Relaxed structures from a DFT study of these cases:
- a 2-atom Ni cluster on bare θ-TaN(0001), ending in Ta
- a single Ni adatom on bare θ-TaN(0001), ending in Ta
- a 3-atom Ni cluster on bare θ-TaN(0001), ending in Ta
- a 4-atom Ni cluster on bare θ-TaN(0001), ending in Ta
- a 5-atom Ni cluster on bare θ-TaN(0001), ending in Ta
- a 6-atom Ni cluster on bare θ-TaN(0001), ending in Ta

They can include metastable forms and reference structures, such as a clean host or a free molecule. Learned potentials proposed many of the starting structures, and made any amorphous part.

A slab (N36NiTa48), relaxed in PBEsol with the first 36 atoms held:
85
Lattice="10.1499 0 0 -5.0749 8.79 0 0 0 27.1" pbc="T T F"
Ta 0 0 2
Ta 5.075 0 2
Ta 2.537 1.465 2
Ta 7.612 1.465 2
Ta 0 2.93 2
Ta 5.075 2.93 2
Ta -2.538 4.395 2
Ta 2.537 4.395 2
Ta 0 5.86 2
Ta 5.075 5.86 2
Ta -2.538 7.325 2
Ta 2.537 7.325 2
N 3.383 0 3.44
N 8.458 0 3.44
N 0.846 1.465 3.44
N 5.921 1.465 3.44
N -1.692 2.93 3.44
N 3.383 2.93 3.44
N 0.846 4.395 3.44
N 5.921 4.395 3.44
N -1.692 5.86 3.44
N 3.383 5.86 3.44
N -4.229 7.325 3.44
N 0.846 7.325 3.44
Ta 0 0 4.88
Ta 5.075 0 4.88
Ta 2.537 1.465 4.88
Ta 7.612 1.465 4.88
Ta 0 2.93 4.88
Ta 5.075 2.93 4.88
Ta -2.538 4.395 4.88
Ta 2.537 4.395 4.88
Ta 0 5.86 4.88
Ta 5.075 5.86 4.88
Ta -2.538 7.325 4.88
Ta 2.537 7.325 4.88
N 8.457 0.001 6.316
N 0.846 1.465 6.317
N 5.921 1.465 6.317
N -1.692 2.93 6.317
N 3.383 2.93 6.317
N 0.847 4.395 6.316
N 5.921 4.395 6.319
N -1.692 5.86 6.316
N 3.383 5.86 6.316
N -4.23 7.325 6.316
N 0.846 7.325 6.317
N -1.692 8.789 6.316
Ta -0.001 0.001 7.756
Ta 2.537 1.464 7.756
Ta 7.612 1.466 7.758
Ta 0.001 2.93 7.756
Ta 5.074 2.929 7.758
Ta -2.537 4.395 7.758
Ta 2.539 4.395 7.758
Ta 0.002 5.86 7.756
Ta 5.074 5.861 7.757
Ta -2.539 7.324 7.757
Ta 2.537 7.327 7.756
Ta -0.001 8.789 7.756
N 8.453 0.008 9.169
N 0.846 1.464 9.16
N 5.92 1.455 9.162
N -1.682 2.925 9.162
N 3.375 2.924 9.161
N 0.855 4.395 9.168
N 5.921 4.394 9.174
N -1.682 5.865 9.161
N 3.374 5.866 9.161
N -4.23 7.336 9.161
N 0.846 7.325 9.16
N -1.697 8.781 9.168
Ta 10.144 0.005 10.616
Ta 2.535 1.458 10.614
Ta 7.61 1.469 10.624
Ta 0.008 2.932 10.615
Ta 5.067 2.916 10.627
Ta -2.52 4.395 10.626
Ta 2.542 4.395 10.623
Ta 0.007 5.858 10.616
Ta 5.066 5.876 10.625
Ta -2.539 7.322 10.623
Ta 2.535 7.332 10.616
Ta -0.005 8.784 10.614
Ni 5.92 4.402 12.402

A slab (N36NiTa48, net moment 7.7 μB), relaxed in r2SCAN+rVV10 with the first 36 atoms held:
85
Lattice="10.1499 0 0 -5.0749 8.79 0 0 0 27.1" pbc="T T F"
Ta 0 0 2
Ta 5.075 0 2
Ta 2.537 1.465 2
Ta 7.612 1.465 2
Ta 0 2.93 2
Ta 5.075 2.93 2
Ta -2.538 4.395 2
Ta 2.537 4.395 2
Ta 0 5.86 2
Ta 5.075 5.86 2
Ta -2.538 7.325 2
Ta 2.537 7.325 2
N 3.383 0 3.44
N 8.458 0 3.44
N 0.846 1.465 3.44
N 5.921 1.465 3.44
N -1.692 2.93 3.44
N 3.383 2.93 3.44
N 0.846 4.395 3.44
N 5.921 4.395 3.44
N -1.692 5.86 3.44
N 3.383 5.86 3.44
N -4.229 7.325 3.44
N 0.846 7.325 3.44
Ta 0 0 4.88
Ta 5.075 0 4.88
Ta 2.537 1.465 4.88
Ta 7.612 1.465 4.88
Ta 0 2.93 4.88
Ta 5.075 2.93 4.88
Ta -2.538 4.395 4.88
Ta 2.537 4.395 4.88
Ta 0 5.86 4.88
Ta 5.075 5.86 4.88
Ta -2.538 7.325 4.88
Ta 2.537 7.325 4.88
N 8.457 0.001 6.321
N 0.846 1.465 6.323
N 5.92 1.465 6.322
N -1.692 2.93 6.322
N 3.383 2.93 6.322
N 0.847 4.395 6.321
N 5.92 4.395 6.325
N -1.692 5.86 6.322
N 3.383 5.86 6.322
N -4.229 7.325 6.322
N 0.846 7.325 6.323
N -1.692 8.789 6.321
Ta -0.001 0.001 7.768
Ta 5.074 -0.001 7.768
Ta 2.537 1.464 7.768
Ta 7.612 1.466 7.769
Ta 0.001 2.93 7.768
Ta 5.074 2.93 7.77
Ta -2.537 4.395 7.77
Ta 2.538 4.395 7.769
Ta 0.001 5.86 7.768
Ta 5.074 5.86 7.77
Ta -2.538 7.324 7.769
Ta 2.537 7.326 7.768
N 8.454 0.006 9.184
N 0.846 1.465 9.177
N 5.921 1.455 9.176
N -1.684 2.925 9.176
N 3.374 2.925 9.176
N 0.853 4.395 9.183
N 5.92 4.395 9.193
N -1.684 5.865 9.176
N 3.374 5.865 9.176
N -4.229 7.335 9.176
N 0.846 7.325 9.177
N -1.695 8.784 9.183
Ta 10.144 0.004 10.645
Ta 2.536 1.458 10.644
Ta 0.006 2.932 10.644
Ta 0.006 5.857 10.644
Ta 2.536 7.332 10.645
Ta -0.006 8.786 10.644
Ta 7.61 1.469 10.651
Ta 5.066 2.915 10.657
Ta -2.521 4.395 10.656
Ta 2.542 4.395 10.651
Ta 5.066 5.875 10.655
Ta -2.54 7.321 10.651
Ni 5.92 4.394 12.442

A slab (N36NiTa48), relaxed in RPBE with the first 36 atoms held:
85
Lattice="10.1499 0 0 -5.0749 8.79 0 0 0 27.1" pbc="T T F"
Ta 0 0 2
Ta 5.075 0 2
Ta 2.537 1.465 2
Ta 7.612 1.465 2
Ta 0 2.93 2
Ta 5.075 2.93 2
Ta -2.538 4.395 2
Ta 2.537 4.395 2
Ta 0 5.86 2
Ta 5.075 5.86 2
Ta -2.538 7.325 2
Ta 2.537 7.325 2
N 3.383 0 3.44
N 8.458 0 3.44
N 0.846 1.465 3.44
N 5.921 1.465 3.44
N -1.692 2.93 3.44
N 3.383 2.93 3.44
N 0.846 4.395 3.44
N 5.921 4.395 3.44
N -1.692 5.86 3.44
N 3.383 5.86 3.44
N -4.229 7.325 3.44
N 0.846 7.325 3.44
Ta 0 0 4.88
Ta 5.075 0 4.88
Ta 2.537 1.465 4.88
Ta 7.612 1.465 4.88
Ta 0 2.93 4.88
Ta 5.075 2.93 4.88
Ta -2.538 4.395 4.88
Ta 2.537 4.395 4.88
Ta 0 5.86 4.88
Ta 5.075 5.86 4.88
Ta -2.538 7.325 4.88
Ta 2.537 7.325 4.88
N 8.457 0.001 6.344
N 0.846 1.465 6.345
N 5.92 1.465 6.345
N -1.692 2.93 6.345
N 3.383 2.93 6.345
N 0.847 4.395 6.344
N 5.92 4.395 6.348
N -1.692 5.86 6.345
N 3.383 5.86 6.345
N -4.229 7.325 6.345
N 0.846 7.325 6.345
N -1.693 8.789 6.344
Ta -0.001 0.001 7.811
Ta 2.537 1.464 7.811
Ta 7.611 1.467 7.813
Ta 0.001 2.93 7.811
Ta 5.075 2.93 7.815
Ta -2.537 4.395 7.815
Ta 2.539 4.395 7.813
Ta 0.001 5.86 7.811
Ta 5.074 5.86 7.815
Ta -2.539 7.324 7.813
Ta 2.537 7.326 7.811
Ta -0.001 8.789 7.811
N 0.846 1.465 9.243
N 5.919 1.456 9.245
N -1.683 2.927 9.245
N 3.376 2.924 9.245
N -1.683 5.863 9.245
N 3.376 5.866 9.245
N -4.231 7.335 9.245
N 0.846 7.325 9.243
N 8.453 0.008 9.251
N 0.855 4.395 9.251
N 5.92 4.395 9.261
N -1.697 8.782 9.251
Ta 10.145 0.006 10.727
Ta 2.534 1.458 10.727
Ta 7.611 1.467 10.735
Ta 0.007 2.931 10.727
Ta 5.066 2.914 10.743
Ta -2.519 4.395 10.743
Ta 2.54 4.395 10.735
Ta 0.008 5.859 10.727
Ta 5.066 5.876 10.743
Ta -2.539 7.323 10.735
Ta 2.534 7.332 10.727
Ta -0.005 8.784 10.727
Ni 5.921 4.395 12.589

A slab (N36Ni2Ta48), relaxed in PBEsol with the first 36 atoms held:
86
Lattice="10.1499 0 0 -5.0749 8.79 0 0 0 27.1" pbc="T T F"
Ta 0 0 2
Ta 5.075 0 2
Ta 2.537 1.465 2
Ta 7.612 1.465 2
Ta 0 2.93 2
Ta 5.075 2.93 2
Ta -2.538 4.395 2
Ta 2.537 4.395 2
Ta 0 5.86 2
Ta 5.075 5.86 2
Ta -2.538 7.325 2
Ta 2.537 7.325 2
N 3.383 0 3.44
N 8.458 0 3.44
N 0.846 1.465 3.44
N 5.921 1.465 3.44
N -1.692 2.93 3.44
N 3.383 2.93 3.44
N 0.846 4.395 3.44
N 5.921 4.395 3.44
N -1.692 5.86 3.44
N 3.383 5.86 3.44
N -4.229 7.325 3.44
N 0.846 7.325 3.44
Ta 0 0 4.88
Ta 5.075 0 4.88
Ta 2.537 1.465 4.88
Ta 7.612 1.465 4.88
Ta 0 2.93 4.88
Ta 5.075 2.93 4.88
Ta -2.538 4.395 4.88
Ta 2.537 4.395 4.88
Ta 0 5.86 4.88
Ta 5.075 5.86 4.88
Ta -2.538 7.325 4.88
Ta 2.537 7.325 4.88
N 3.383 0 6.317
N 8.458 -0.001 6.317
N 0.845 1.464 6.316
N 5.92 1.466 6.315
N -1.691 2.93 6.316
N 3.383 2.929 6.318
N 0.845 4.395 6.315
N 5.921 4.395 6.316
N -1.691 5.86 6.316
N 3.383 5.861 6.318
N 0.845 7.326 6.316
N 5.92 7.324 6.315
Ta 5.074 0.002 7.758
Ta 2.536 1.463 7.759
Ta 7.613 1.465 7.755
Ta 0 2.929 7.756
Ta 5.075 2.931 7.758
Ta -2.535 4.395 7.754
Ta 2.537 4.395 7.754
Ta 0 5.861 7.756
Ta 5.075 5.859 7.758
Ta -2.537 7.325 7.755
Ta 2.536 7.327 7.759
Ta 5.074 8.788 7.758
N 8.457 0.009 9.16
N 0.833 1.453 9.167
N 5.925 1.466 9.162
N -1.684 2.93 9.163
N 3.38 2.919 9.169
N 0.828 4.395 9.154
N 5.936 4.395 9.159
N -1.684 5.86 9.163
N 3.38 5.87 9.169
N -4.225 7.323 9.162
N 0.833 7.336 9.167
N -1.693 8.781 9.16
Ta 5.07 0.013 10.625
Ta 2.526 1.451 10.634
Ta 7.615 1.469 10.613
Ta -0.002 2.918 10.62
Ta 5.094 2.925 10.631
Ta -2.526 4.394 10.613
Ta 2.507 4.395 10.613
Ta -0.002 5.871 10.62
Ta 5.095 5.865 10.631
Ta -2.535 7.319 10.613
Ta 2.527 7.339 10.634
Ta 5.07 8.776 10.625
Ni 3.396 3.001 12.409
Ni 3.399 5.79 12.409

A slab (N36Ni2Ta48, net moment 8 μB), relaxed in r2SCAN+rVV10 with the first 36 atoms held:
86
Lattice="10.1499 0 0 -5.0749 8.79 0 0 0 27.1" pbc="T T F"
Ta 0 0 2
Ta 5.075 0 2
Ta 2.537 1.465 2
Ta 7.612 1.465 2
Ta 0 2.93 2
Ta 5.075 2.93 2
Ta -2.538 4.395 2
Ta 2.537 4.395 2
Ta 0 5.86 2
Ta 5.075 5.86 2
Ta -2.538 7.325 2
Ta 2.537 7.325 2
N 3.383 0 3.44
N 8.458 0 3.44
N 0.846 1.465 3.44
N 5.921 1.465 3.44
N -1.692 2.93 3.44
N 3.383 2.93 3.44
N 0.846 4.395 3.44
N 5.921 4.395 3.44
N -1.692 5.86 3.44
N 3.383 5.86 3.44
N -4.229 7.325 3.44
N 0.846 7.325 3.44
Ta 0 0 4.88
Ta 5.075 0 4.88
Ta 2.537 1.465 4.88
Ta 7.612 1.465 4.88
Ta 0 2.93 4.88
Ta 5.075 2.93 4.88
Ta -2.538 4.395 4.88
Ta 2.537 4.395 4.88
Ta 0 5.86 4.88
Ta 5.075 5.86 4.88
Ta -2.538 7.325 4.88
Ta 2.537 7.325 4.88
N 3.383 0.001 6.322
N 8.458 -0.001 6.323
N 0.846 1.464 6.322
N 5.92 1.466 6.321
N -1.691 2.93 6.321
N 3.383 2.929 6.323
N 0.846 4.395 6.32
N 5.921 4.395 6.322
N -1.691 5.86 6.321
N 3.383 5.861 6.323
N 0.846 7.326 6.322
N 5.92 7.324 6.321
Ta 5.074 0.001 7.769
Ta 2.537 1.464 7.771
Ta 7.612 1.465 7.767
Ta -0.001 2.929 7.767
Ta 5.075 2.931 7.77
Ta -2.536 4.395 7.766
Ta 2.538 4.395 7.766
Ta -0.001 5.861 7.767
Ta 5.075 5.859 7.77
Ta -2.538 7.325 7.767
Ta 2.537 7.326 7.771
Ta 5.074 8.789 7.769
N 8.458 0.008 9.176
N 0.833 1.456 9.181
N 5.924 1.464 9.177
N -1.685 2.929 9.18
N 3.381 2.921 9.186
N 0.831 4.395 9.168
N 5.935 4.395 9.174
N -1.685 5.861 9.18
N 3.381 5.869 9.186
N -4.226 7.326 9.177
N 0.833 7.334 9.181
N -1.692 8.782 9.177
Ta 7.614 1.469 10.642
Ta 0.001 2.92 10.648
Ta -2.525 4.395 10.642
Ta 2.508 4.395 10.646
Ta 0.001 5.87 10.648
Ta -2.536 7.32 10.642
Ta 5.071 0.011 10.653
Ta 2.525 1.452 10.663
Ta 5.095 2.925 10.661
Ta 5.095 5.866 10.661
Ta 2.525 7.338 10.663
Ta 5.071 8.779 10.653
Ni 3.397 3.002 12.444
Ni 3.399 5.79 12.444

A slab (N36Ni2Ta48), relaxed in RPBE with the first 36 atoms held:
86
Lattice="10.1499 0 0 -5.0749 8.79 0 0 0 27.1" pbc="T T F"
Ta 0 0 2
Ta 5.075 0 2
Ta 2.537 1.465 2
Ta 7.612 1.465 2
Ta 0 2.93 2
Ta 5.075 2.93 2
Ta -2.538 4.395 2
Ta 2.537 4.395 2
Ta 0 5.86 2
Ta 5.075 5.86 2
Ta -2.538 7.325 2
Ta 2.537 7.325 2
N 3.383 0 3.44
N 8.458 0 3.44
N 0.846 1.465 3.44
N 5.921 1.465 3.44
N -1.692 2.93 3.44
N 3.383 2.93 3.44
N 0.846 4.395 3.44
N 5.921 4.395 3.44
N -1.692 5.86 3.44
N 3.383 5.86 3.44
N -4.229 7.325 3.44
N 0.846 7.325 3.44
Ta 0 0 4.88
Ta 5.075 0 4.88
Ta 2.537 1.465 4.88
Ta 7.612 1.465 4.88
Ta 0 2.93 4.88
Ta 5.075 2.93 4.88
Ta -2.538 4.395 4.88
Ta 2.537 4.395 4.88
Ta 0 5.86 4.88
Ta 5.075 5.86 4.88
Ta -2.538 7.325 4.88
Ta 2.537 7.325 4.88
N 3.383 0.001 6.345
N 8.458 -0.001 6.345
N 0.845 1.464 6.344
N 5.92 1.466 6.343
N -1.691 2.93 6.344
N 3.383 2.929 6.346
N 0.846 4.395 6.344
N 5.92 4.395 6.344
N -1.691 5.86 6.344
N 3.383 5.861 6.346
N 0.845 7.326 6.344
N 5.92 7.324 6.344
Ta 5.074 0.002 7.812
Ta 2.537 1.464 7.814
Ta 7.612 1.465 7.809
Ta 0 2.929 7.811
Ta 5.074 2.931 7.814
Ta -2.536 4.395 7.809
Ta 2.538 4.395 7.813
Ta 0 5.861 7.811
Ta 5.074 5.859 7.814
Ta -2.537 7.325 7.809
Ta 2.537 7.326 7.814
Ta 5.074 8.788 7.812
N 8.456 0.009 9.242
N 0.834 1.454 9.249
N 5.924 1.467 9.246
N -1.685 2.93 9.246
N 0.833 4.395 9.24
N 5.935 4.395 9.243
N -1.685 5.86 9.246
N -4.226 7.323 9.246
N 0.834 7.336 9.249
N -1.694 8.781 9.242
N 3.38 2.921 9.256
N 3.38 5.869 9.256
Ta 5.069 0.013 10.736
Ta 2.524 1.449 10.746
Ta 7.615 1.471 10.724
Ta -0.002 2.919 10.732
Ta 5.093 2.923 10.746
Ta -2.525 4.395 10.725
Ta 2.51 4.395 10.739
Ta -0.002 5.872 10.732
Ta 5.093 5.867 10.746
Ta -2.534 7.32 10.724
Ta 2.524 7.341 10.746
Ta 5.069 8.777 10.736
Ni 3.397 2.979 12.598
Ni 3.398 5.811 12.598

A slab (N36Ni3Ta48), relaxed in PBEsol with the first 36 atoms held:
87
Lattice="10.1499 0 0 -5.0749 8.79 0 0 0 27.1" pbc="T T F"
Ta 0 0 2
Ta 5.075 0 2
Ta 2.537 1.465 2
Ta 7.612 1.465 2
Ta 0 2.93 2
Ta 5.075 2.93 2
Ta -2.538 4.395 2
Ta 2.537 4.395 2
Ta 0 5.86 2
Ta 5.075 5.86 2
Ta -2.538 7.325 2
Ta 2.537 7.325 2
N 3.383 0 3.44
N 8.458 0 3.44
N 0.846 1.465 3.44
N 5.921 1.465 3.44
N -1.692 2.93 3.44
N 3.383 2.93 3.44
N 0.846 4.395 3.44
N 5.921 4.395 3.44
N -1.692 5.86 3.44
N 3.383 5.86 3.44
N -4.229 7.325 3.44
N 0.846 7.325 3.44
Ta 0 0 4.88
Ta 5.075 0 4.88
Ta 2.537 1.465 4.88
Ta 7.612 1.465 4.88
Ta 0 2.93 4.88
Ta 5.075 2.93 4.88
Ta -2.538 4.395 4.88
Ta 2.537 4.395 4.88
Ta 0 5.86 4.88
Ta 5.075 5.86 4.88
Ta -2.538 7.325 4.88
Ta 2.537 7.325 4.88
N 3.383 0 6.316
N 8.457 0 6.316
N 0.846 1.464 6.316
N 5.921 1.465 6.314
N -1.691 2.93 6.316
N 3.382 2.929 6.317
N 0.846 4.395 6.314
N 5.922 4.395 6.317
N -1.691 5.86 6.316
N 3.382 5.861 6.317
N -4.229 7.325 6.314
N 0.846 7.326 6.316
Ta -0.001 0.001 7.756
Ta 5.074 -0.001 7.756
Ta 2.536 1.462 7.759
Ta 7.613 1.465 7.756
Ta -0.001 2.929 7.756
Ta 5.075 2.93 7.754
Ta -2.535 4.395 7.759
Ta 2.537 4.395 7.754
Ta -0.001 5.861 7.756
Ta 5.075 5.86 7.754
Ta -2.537 7.325 7.756
Ta 2.536 7.328 7.759
N 8.456 0.013 9.164
N 0.835 1.457 9.164
N 5.926 1.455 9.152
N -1.679 2.925 9.164
N 3.375 2.916 9.164
N 0.834 4.395 9.152
N 5.937 4.395 9.164
N -1.679 5.865 9.164
N 3.375 5.875 9.164
N -4.223 7.335 9.152
N 0.835 7.333 9.164
N -1.694 8.777 9.164
Ta 5.064 0.003 10.621
Ta 2.529 1.45 10.638
Ta 7.615 1.477 10.621
Ta 0.008 2.922 10.621
Ta 5.095 2.895 10.621
Ta -2.52 4.395 10.638
Ta 2.497 4.395 10.621
Ta 0.009 5.868 10.621
Ta 5.095 5.895 10.621
Ta -2.535 7.314 10.621
Ta 2.529 7.34 10.638
Ta 5.064 8.787 10.621
Ni 3.456 3.057 12.425
Ni 5.774 4.396 12.425
Ni 3.457 5.734 12.425

A slab (N36Ni3Ta48, net moment 8.4 μB), relaxed in r2SCAN+rVV10 with the first 36 atoms held:
87
Lattice="10.1499 0 0 -5.0749 8.79 0 0 0 27.1" pbc="T T F"
Ta 0 0 2
Ta 5.075 0 2
Ta 2.537 1.465 2
Ta 7.612 1.465 2
Ta 0 2.93 2
Ta 5.075 2.93 2
Ta -2.538 4.395 2
Ta 2.537 4.395 2
Ta 0 5.86 2
Ta 5.075 5.86 2
Ta -2.538 7.325 2
Ta 2.537 7.325 2
N 3.383 0 3.44
N 8.458 0 3.44
N 0.846 1.465 3.44
N 5.921 1.465 3.44
N -1.692 2.93 3.44
N 3.383 2.93 3.44
N 0.846 4.395 3.44
N 5.921 4.395 3.44
N -1.692 5.86 3.44
N 3.383 5.86 3.44
N -4.229 7.325 3.44
N 0.846 7.325 3.44
Ta 0 0 4.88
Ta 5.075 0 4.88
Ta 2.537 1.465 4.88
Ta 7.612 1.465 4.88
Ta 0 2.93 4.88
Ta 5.075 2.93 4.88
Ta -2.538 4.395 4.88
Ta 2.537 4.395 4.88
Ta 0 5.86 4.88
Ta 5.075 5.86 4.88
Ta -2.538 7.325 4.88
Ta 2.537 7.325 4.88
N 3.383 0 6.322
N 8.457 0 6.322
N 0.846 1.464 6.322
N 5.921 1.465 6.32
N -1.691 2.93 6.322
N 3.382 2.929 6.323
N 0.845 4.395 6.32
N 5.922 4.395 6.323
N -1.691 5.86 6.322
N 3.382 5.861 6.323
N -4.229 7.325 6.32
N 0.846 7.326 6.322
Ta 0 0.001 7.767
Ta 5.075 -0.001 7.767
Ta 2.536 1.463 7.771
Ta 7.613 1.464 7.767
Ta -0.001 2.93 7.767
Ta 5.074 2.931 7.767
Ta -2.536 4.395 7.771
Ta 2.538 4.395 7.767
Ta -0.001 5.86 7.767
Ta 5.074 5.859 7.767
Ta -2.537 7.326 7.767
Ta 2.536 7.327 7.771
N 8.458 0.011 9.181
N 0.836 1.459 9.181
N 5.926 1.456 9.166
N -1.682 2.925 9.181
N 3.376 2.917 9.183
N 0.835 4.395 9.166
N 5.935 4.395 9.183
N -1.682 5.865 9.181
N 3.376 5.873 9.183
N -4.224 7.334 9.166
N 0.836 7.331 9.181
N -1.692 8.779 9.181
Ta 5.065 0.008 10.648
Ta 7.61 1.478 10.648
Ta 0.012 2.925 10.648
Ta 0.012 5.865 10.648
Ta -2.539 7.312 10.648
Ta 5.065 8.782 10.648
Ta 2.529 1.45 10.663
Ta 5.095 2.895 10.652
Ta -2.521 4.395 10.664
Ta 2.497 4.395 10.653
Ta 5.095 5.895 10.652
Ta 2.529 7.34 10.664
Ni 3.458 3.059 12.465
Ni 5.771 4.395 12.465
Ni 3.458 5.731 12.465

A slab (N36Ni3Ta48), relaxed in RPBE with the first 36 atoms held:
87
Lattice="10.1499 0 0 -5.0749 8.79 0 0 0 27.1" pbc="T T F"
Ta 0 0 2
Ta 5.075 0 2
Ta 2.537 1.465 2
Ta 7.612 1.465 2
Ta 0 2.93 2
Ta 5.075 2.93 2
Ta -2.538 4.395 2
Ta 2.537 4.395 2
Ta 0 5.86 2
Ta 5.075 5.86 2
Ta -2.538 7.325 2
Ta 2.537 7.325 2
N 3.383 0 3.44
N 8.458 0 3.44
N 0.846 1.465 3.44
N 5.921 1.465 3.44
N -1.692 2.93 3.44
N 3.383 2.93 3.44
N 0.846 4.395 3.44
N 5.921 4.395 3.44
N -1.692 5.86 3.44
N 3.383 5.86 3.44
N -4.229 7.325 3.44
N 0.846 7.325 3.44
Ta 0 0 4.88
Ta 5.075 0 4.88
Ta 2.537 1.465 4.88
Ta 7.612 1.465 4.88
Ta 0 2.93 4.88
Ta 5.075 2.93 4.88
Ta -2.538 4.395 4.88
Ta 2.537 4.395 4.88
Ta 0 5.86 4.88
Ta 5.075 5.86 4.88
Ta -2.538 7.325 4.88
Ta 2.537 7.325 4.88
N 3.383 -0.001 6.344
N 8.457 0.001 6.344
N 0.845 1.464 6.344
N 5.92 1.466 6.342
N -1.691 2.93 6.344
N 3.383 2.929 6.345
N 0.846 4.395 6.342
N 5.921 4.395 6.345
N -1.691 5.86 6.344
N 3.383 5.861 6.345
N -4.23 7.324 6.342
N 0.845 7.326 6.344
Ta -0.001 0 7.811
Ta 5.074 0 7.811
Ta 2.536 1.463 7.813
Ta 7.612 1.466 7.811
Ta 0 2.93 7.811
Ta 5.074 2.931 7.812
Ta -2.535 4.395 7.813
Ta 2.538 4.395 7.812
Ta 0 5.86 7.811
Ta 5.074 5.859 7.812
Ta -2.538 7.324 7.811
Ta 2.536 7.327 7.813
N 8.455 0.013 9.246
N 0.836 1.456 9.246
N 5.924 1.458 9.238
N -1.679 2.926 9.246
N 0.838 4.395 9.238
N -1.679 5.864 9.246
N -4.226 7.332 9.238
N 0.836 7.334 9.246
N -1.695 8.777 9.246
N 3.375 2.917 9.252
N 5.936 4.395 9.252
N 3.376 5.873 9.252
Ta 5.064 0.003 10.733
Ta 2.526 1.446 10.747
Ta 7.615 1.476 10.733
Ta 0.008 2.922 10.733
Ta 5.094 2.897 10.74
Ta -2.515 4.395 10.747
Ta 2.5 4.395 10.74
Ta 0.008 5.867 10.733
Ta 5.093 5.893 10.74
Ta -2.535 7.314 10.733
Ta 2.526 7.344 10.747
Ta 5.064 8.787 10.733
Ni 3.433 3.016 12.606
Ni 5.822 4.395 12.606
Ni 3.433 5.774 12.606

A slab (N36Ni4Ta48), relaxed in PBEsol with the first 36 atoms held:
88
Lattice="10.1499 0 0 -5.0749 8.79 0 0 0 27.1" pbc="T T F"
Ta 0 0 2
Ta 5.075 0 2
Ta 2.537 1.465 2
Ta 7.612 1.465 2
Ta 0 2.93 2
Ta 5.075 2.93 2
Ta -2.538 4.395 2
Ta 2.537 4.395 2
Ta 0 5.86 2
Ta 5.075 5.86 2
Ta -2.538 7.325 2
Ta 2.537 7.325 2
N 3.383 0 3.44
N 8.458 0 3.44
N 0.846 1.465 3.44
N 5.921 1.465 3.44
N -1.692 2.93 3.44
N 3.383 2.93 3.44
N 0.846 4.395 3.44
N 5.921 4.395 3.44
N -1.692 5.86 3.44
N 3.383 5.86 3.44
N -4.229 7.325 3.44
N 0.846 7.325 3.44
Ta 0 0 4.88
Ta 5.075 0 4.88
Ta 2.537 1.465 4.88
Ta 7.612 1.465 4.88
Ta 0 2.93 4.88
Ta 5.075 2.93 4.88
Ta -2.538 4.395 4.88
Ta 2.537 4.395 4.88
Ta 0 5.86 4.88
Ta 5.075 5.86 4.88
Ta -2.538 7.325 4.88
Ta 2.537 7.325 4.88
N 3.382 0.003 6.316
N 0.846 1.466 6.316
N 5.921 1.465 6.314
N -1.692 2.93 6.316
N 3.382 2.93 6.316
N 0.847 4.393 6.315
N 5.921 4.394 6.315
N -1.694 5.859 6.314
N 3.383 5.86 6.316
N -4.23 7.325 6.314
N 0.848 7.327 6.314
N 3.383 8.789 6.315
Ta 0 5.86 7.745
Ta -0.001 0 7.755
Ta 5.074 0.002 7.754
Ta 2.536 1.467 7.762
Ta 7.613 1.465 7.755
Ta -0.001 2.928 7.76
Ta 5.075 2.93 7.755
Ta 2.539 4.395 7.76
Ta 7.611 4.393 7.759
Ta 5.074 5.859 7.755
Ta -2.54 7.327 7.754
Ta 2.54 7.325 7.759
N 3.373 0.018 9.171
N 0.839 1.463 9.164
N 5.928 1.476 9.15
N 3.388 2.935 9.164
N 8.451 2.918 9.165
N 0.851 4.385 9.162
N 5.918 4.388 9.165
N -1.71 5.853 9.152
N 3.397 5.86 9.165
N 0.86 7.337 9.152
N 5.908 7.324 9.15
N 3.391 8.789 9.165
Ta 0.003 -0.001 10.617
Ta 5.092 0.038 10.627
Ta 7.618 1.448 10.62
Ta -0.008 2.914 10.641
Ta 5.074 2.927 10.617
Ta 2.555 4.394 10.641
Ta 7.6 4.383 10.644
Ta 5.086 5.847 10.62
Ta 0.001 5.858 10.584
Ta -2.58 7.329 10.627
Ta 2.554 7.329 10.644
Ta 2.525 1.487 10.652
Ni 0.774 4.521 12.414
Ni -1.553 5.968 12.439
Ni 0.683 7.258 12.439
Ni -1.598 8.627 12.432
